Relaxed structures from a DFT study of CH2NH adsorbed on Ru(10-11)

They can include metastable forms and reference structures, such as a clean host or a free molecule. Learned potentials proposed many of the starting structures, and made any amorphous part.

A slab (CH3NRu56), relaxed in rev-vdW-DF2 with the first 28 atoms held:
61
Lattice="9.7555 0 0 -4.8777 9.4871 0 0 0 22.5" pbc="T T F"
Ru 3.493 0 6
Ru 8.371 1.355 6
Ru 3.493 2.711 6
Ru -1.385 4.066 6
Ru 3.493 5.421 6
Ru -1.385 6.777 6
Ru 3.493 8.132 6
Ru 0.866 0 6.343
Ru 5.743 1.355 6.343
Ru 0.866 2.711 6.343
Ru 5.744 4.066 6.343
Ru 0.866 5.421 6.343
Ru 5.744 6.777 6.343
Ru 0.866 8.132 6.343
Ru 7.241 0 8.058
Ru 2.363 1.355 8.058
Ru 7.241 2.711 8.058
Ru 2.363 4.066 8.058
Ru -2.515 5.421 8.058
Ru 2.363 6.777 8.058
Ru -2.515 8.132 8.058
Ru 4.614 0 8.401
Ru -0.264 1.355 8.401
Ru 4.614 2.711 8.401
Ru -0.264 4.066 8.401
Ru 4.614 5.421 8.401
Ru -0.264 6.777 8.401
Ru 4.614 8.132 8.401
Ru 1.212 0.018 10.113
Ru 1.217 2.71 10.11
Ru 6.105 4.075 10.143
Ru 6.102 1.366 10.165
Ru 1.221 5.422 10.155
Ru 6.099 6.79 10.153
Ru 1.222 8.142 10.159
Ru 8.345 0.002 10.479
Ru 3.469 1.357 10.487
Ru 8.344 2.719 10.481
Ru 3.482 4.06 10.498
Ru -1.409 5.425 10.482
Ru 3.469 6.782 10.485
Ru -1.404 8.148 10.499
Ru 0.156 1.36 12.133
Ru 0.155 4.063 12.143
Ru 5.013 5.439 12.145
Ru 0.134 6.765 12.138
Ru 5.028 8.147 12.14
Ru 5 2.709 12.201
Ru 0.143 9.481 12.19
Ru 7.283 1.366 12.438
Ru 7.229 4.074 12.42
Ru 2.343 5.441 12.429
Ru -2.538 6.769 12.425
Ru 2.371 8.117 12.43
Ru 2.326 2.737 12.521
Ru -2.525 9.467 12.504
N 3.831 2.158 13.836
C 3.758 0.722 13.943
H 4.844 0.253 14.057
H 3.899 2.679 14.717
H 3.274 0.355 14.869

A slab (CH3NRu56), relaxed in rev-vdW-DF2 with the first 28 atoms held:
61
Lattice="9.7555 0 0 -4.8777 9.4871 0 0 0 22.5" pbc="T T F"
Ru 3.493 0 6
Ru 8.371 1.355 6
Ru 3.493 2.711 6
Ru -1.385 4.066 6
Ru 3.493 5.421 6
Ru -1.385 6.777 6
Ru 3.493 8.132 6
Ru 0.866 0 6.343
Ru 5.743 1.355 6.343
Ru 0.866 2.711 6.343
Ru 5.744 4.066 6.343
Ru 0.866 5.421 6.343
Ru 5.744 6.777 6.343
Ru 0.866 8.132 6.343
Ru 7.241 0 8.058
Ru 2.363 1.355 8.058
Ru 7.241 2.711 8.058
Ru 2.363 4.066 8.058
Ru -2.515 5.421 8.058
Ru 2.363 6.777 8.058
Ru -2.515 8.132 8.058
Ru 4.614 0 8.401
Ru -0.264 1.355 8.401
Ru 4.614 2.711 8.401
Ru -0.264 4.066 8.401
Ru 4.614 5.421 8.401
Ru -0.264 6.777 8.401
Ru 4.614 8.132 8.401
Ru 1.223 0.007 10.15
Ru 6.1 4.077 10.15
Ru 6.098 6.785 10.144
Ru 6.103 1.359 10.153
Ru 1.225 2.722 10.154
Ru 1.231 5.423 10.16
Ru 1.23 8.147 10.161
Ru 8.364 0.012 10.477
Ru 3.474 1.368 10.487
Ru 8.348 2.713 10.486
Ru 3.486 4.065 10.478
Ru -1.383 5.434 10.485
Ru 3.465 6.782 10.479
Ru -1.385 8.132 10.485
Ru 5.006 0.03 12.146
Ru 0.139 1.357 12.146
Ru 5.016 2.724 12.148
Ru 0.131 4.05 12.144
Ru 5.011 5.424 12.142
Ru 5.009 8.142 12.142
Ru 0.096 6.784 12.181
Ru 2.349 0.002 12.421
Ru 7.225 1.354 12.423
Ru 2.348 2.723 12.428
Ru 7.229 4.077 12.421
Ru -2.557 6.785 12.411
Ru 2.374 5.421 12.488
Ru 2.375 8.144 12.491
N 2.067 6.779 14.038
C 0.633 6.802 14.25
H 0.249 5.898 14.751
H 0.276 7.717 14.751
H 2.695 6.779 14.851

A slab (CH3NRu56), relaxed in rev-vdW-DF2 with the first 28 atoms held:
61
Lattice="9.7555 0 0 -4.8777 9.4871 0 0 0 22.5" pbc="T T F"
Ru 3.493 0 6
Ru 8.371 1.355 6
Ru 3.493 2.711 6
Ru -1.385 4.066 6
Ru 3.493 5.421 6
Ru -1.385 6.777 6
Ru 3.493 8.132 6
Ru 0.866 0 6.343
Ru 5.743 1.355 6.343
Ru 0.866 2.711 6.343
Ru 5.744 4.066 6.343
Ru 0.866 5.421 6.343
Ru 5.744 6.777 6.343
Ru 0.866 8.132 6.343
Ru 7.241 0 8.058
Ru 2.363 1.355 8.058
Ru 7.241 2.711 8.058
Ru 2.363 4.066 8.058
Ru -2.515 5.421 8.058
Ru 2.363 6.777 8.058
Ru -2.515 8.132 8.058
Ru 4.614 0 8.401
Ru -0.264 1.355 8.401
Ru 4.614 2.711 8.401
Ru -0.264 4.066 8.401
Ru 4.614 5.421 8.401
Ru -0.264 6.777 8.401
Ru 4.614 8.132 8.401
Ru 6.111 6.788 10.125
Ru 1.22 0.006 10.151
Ru 6.102 1.366 10.158
Ru 1.237 2.718 10.154
Ru 6.1 4.078 10.167
Ru 1.238 5.425 10.161
Ru 1.221 8.136 10.152
Ru 8.347 0.001 10.481
Ru 3.482 1.37 10.492
Ru 8.35 2.708 10.468
Ru 3.476 4.07 10.492
Ru -1.405 5.431 10.468
Ru 3.483 6.767 10.489
Ru -1.4 8.144 10.483
Ru 5.012 0.005 12.144
Ru 0.138 1.358 12.132
Ru 0.117 4.068 12.12
Ru 0.125 6.777 12.138
Ru 5.007 8.13 12.139
Ru 5.035 2.723 12.195
Ru 5.018 5.391 12.217
Ru 7.253 1.348 12.431
Ru 7.299 4.071 12.436
Ru -2.537 6.781 12.415
Ru 2.338 8.137 12.423
Ru -2.544 9.484 12.425
Ru 2.336 2.638 12.493
Ru 2.339 5.508 12.507
N 2.949 4.069 13.862
C 4.39 4.148 13.882
H 4.868 3.098 14.091
H 4.797 4.744 14.719
H 2.481 4.088 14.776

A slab (CH3NRu56), relaxed in rev-vdW-DF2 with the first 28 atoms held:
61
Lattice="9.7555 0 0 -4.8777 9.4871 0 0 0 22.5" pbc="T T F"
Ru 3.493 0 6
Ru 8.371 1.355 6
Ru 3.493 2.711 6
Ru -1.385 4.066 6
Ru 3.493 5.421 6
Ru -1.385 6.777 6
Ru 3.493 8.132 6
Ru 0.866 0 6.343
Ru 5.743 1.355 6.343
Ru 0.866 2.711 6.343
Ru 5.744 4.066 6.343
Ru 0.866 5.421 6.343
Ru 5.744 6.777 6.343
Ru 0.866 8.132 6.343
Ru 7.241 0 8.058
Ru 2.363 1.355 8.058
Ru 7.241 2.711 8.058
Ru 2.363 4.066 8.058
Ru -2.515 5.421 8.058
Ru 2.363 6.777 8.058
Ru -2.515 8.132 8.058
Ru 4.614 0 8.401
Ru -0.264 1.355 8.401
Ru 4.614 2.711 8.401
Ru -0.264 4.066 8.401
Ru 4.614 5.421 8.401
Ru -0.264 6.777 8.401
Ru 4.614 8.132 8.401
Ru 6.105 1.362 10.144
Ru 6.104 4.069 10.148
Ru 6.098 6.786 10.149
Ru 1.239 0.003 10.168
Ru 1.234 2.726 10.166
Ru 1.218 5.429 10.152
Ru 1.226 8.146 10.153
Ru 8.371 0.016 10.488
Ru 3.477 1.364 10.479
Ru -1.381 2.708 10.49
Ru 3.479 4.08 10.474
Ru -1.407 5.433 10.488
Ru 3.471 6.777 10.479
Ru -1.4 8.13 10.481
Ru 5.019 0 12.131
Ru 5.022 2.724 12.13
Ru 0.121 4.088 12.142
Ru 5.01 5.418 12.14
Ru 0.126 6.798 12.146
Ru 4.983 8.102 12.129
Ru 0.113 1.361 12.188
Ru 7.202 1.365 12.422
Ru 7.219 4.075 12.426
Ru 2.339 5.436 12.419
Ru -2.544 6.768 12.422
Ru 2.34 8.14 12.43
Ru 2.375 2.811 12.486
Ru -2.516 9.443 12.53
N 2.417 1.47 14.04
H 0.263 1.359 14.12
C 1.235 0.727 14.16
H 3.154 1.337 14.738
H 1.13 0.023 14.994

A slab (CH3NRu56), relaxed in rev-vdW-DF2 with the first 28 atoms held:
61
Lattice="9.7555 0 0 -4.8777 9.4871 0 0 0 22.5" pbc="T T F"
Ru 3.493 0 6
Ru 8.371 1.355 6
Ru 3.493 2.711 6
Ru -1.385 4.066 6
Ru 3.493 5.421 6
Ru -1.385 6.777 6
Ru 3.493 8.132 6
Ru 0.866 0 6.343
Ru 5.743 1.355 6.343
Ru 0.866 2.711 6.343
Ru 5.744 4.066 6.343
Ru 0.866 5.421 6.343
Ru 5.744 6.777 6.343
Ru 0.866 8.132 6.343
Ru 7.241 0 8.058
Ru 2.363 1.355 8.058
Ru 7.241 2.711 8.058
Ru 2.363 4.066 8.058
Ru -2.515 5.421 8.058
Ru 2.363 6.777 8.058
Ru -2.515 8.132 8.058
Ru 4.614 0 8.401
Ru -0.264 1.355 8.401
Ru 4.614 2.711 8.401
Ru -0.264 4.066 8.401
Ru 4.614 5.421 8.401
Ru -0.264 6.777 8.401
Ru 4.614 8.132 8.401
Ru 6.107 1.363 10.139
Ru 6.105 6.784 10.139
Ru 1.219 0.01 10.153
Ru 1.232 2.713 10.153
Ru 6.1 4.072 10.162
Ru 1.232 5.428 10.151
Ru 1.217 8.137 10.151
Ru 3.485 1.375 10.498
Ru 8.347 2.713 10.471
Ru 3.468 4.073 10.49
Ru -1.404 5.432 10.474
Ru 3.485 6.769 10.492
Ru -1.404 8.145 10.487
Ru 3.475 9.486 10.484
Ru 5.016 0.015 12.143
Ru 0.12 1.352 12.142
Ru 0.114 4.074 12.13
Ru 0.123 6.786 12.143
Ru 5.011 8.133 12.14
Ru 5.008 2.735 12.217
Ru 5.008 5.413 12.217
Ru 2.34 0.001 12.427
Ru 7.235 1.363 12.421
Ru 7.302 4.071 12.434
Ru -2.527 6.785 12.423
Ru 2.337 8.137 12.422
Ru 2.329 2.684 12.464
Ru 2.333 5.47 12.48
N 4.554 4.072 13.77
C 3.131 4.116 13.987
H 2.706 3.121 14.393
H 5.133 4.096 14.616
H 2.798 4.858 14.748
